Relaxed crystal structures

Rb10O3Br4 (I4/mmm), relaxed in r2SCAN+rVV10:
{"group": "I4/mmm", "cell": {"a": 5.411, "c": 38.61}, "sites": [["Rb", "4c", 0, 0.5, 0], ["Rb", "4e", 0, 0, 0.0703], ["Rb", "4e", 0, 0, 0.2094], ["Rb", "8g", 0, 0.5, 0.1384], ["O", "2a", 0, 0, 0], ["O", "4e", 0, 0, 0.1416], ["Br", "4e", 0, 0, 0.2999], ["Br", "4e", 0, 0, 0.4315]]}

Rb5As2Br2 (Cmce), relaxed in r2SCAN+rVV10:
{"group": "Cmce", "cell": {"a": 17.799, "b": 8.672, "c": 8.692}, "sites": [["Rb", "4a", 0, 0, 0], ["Rb", "16g", 0.1398, 0.1748, 0.3266], ["As", "8f", 0, 0.0983, 0.5984], ["Br", "8d", 0.2057, 0, 0]]}

Rb3Br2Cl (P-3m1), relaxed in r2SCAN+rVV10:
{"group": "P-3m1", "cell": {"a": 5.674, "c": 6.981}, "sites": [["Cl", "1a", 0, 0, 0], ["Br", "2d", "1/3", "2/3", 0.6672], ["Rb", "1b", 0, 0, 0.5], ["Rb", "2d", "1/3", "2/3", 0.1594]]}

Rb12O3Br5 (P-62m), relaxed in r2SCAN+rVV10:
{"group": "P-62m", "cell": {"a": 13.709, "c": 4.418}, "sites": [["Rb", "3f", 0.1943, 0, 0], ["Rb", "3f", 0.4557, 0, 0], ["Rb", "6k", 0.2135, 0.7764, 0.5], ["O", "3g", 0.3349, 0, 0.5], ["Br", "2c", "1/3", "2/3", 0], ["Br", "3f", 0.706, 0, 0]]}

Rb4OBr2 (P-62m), relaxed in r2SCAN+rVV10:
{"group": "P-62m", "cell": {"a": 13.554, "c": 4.471}, "sites": [["Rb", "3f", 0.1894, 0, 0], ["Rb", "3f", 0.4556, 0, 0], ["Rb", "6k", 0.2124, 0.7769, 0.5], ["O", "3g", 0.3395, 0, 0.5], ["Br", "2c", "1/3", "2/3", 0], ["Br", "3f", 0.7052, 0, 0], ["Br", "1b", 0, 0, 0.5]]}

Rb5As2Br2 (C2/m), relaxed in r2SCAN+rVV10:
{"group": "C2/m", "cell": {"a": 11.482, "b": 5.489, "c": 21.684, "beta": 94.56}, "sites": [["As", "4i", 0.9341, 0, 0.0441], ["As", "4i", 0.0498, 0, 0.1446], ["Rb", "4i", 0.6346, 0, 0.0516], ["Rb", "4i", 0.3593, 0, 0.1328], ["Rb", "4i", 0.7005, 0, 0.2247], ["Rb", "4i", 0.0311, 0, 0.3065], ["Rb", "4i", 0.3423, 0, 0.4402], ["Br", "4i", 0.3422, 0, 0.2893], ["Br", "4i", 0.6517, 0, 0.401]]}
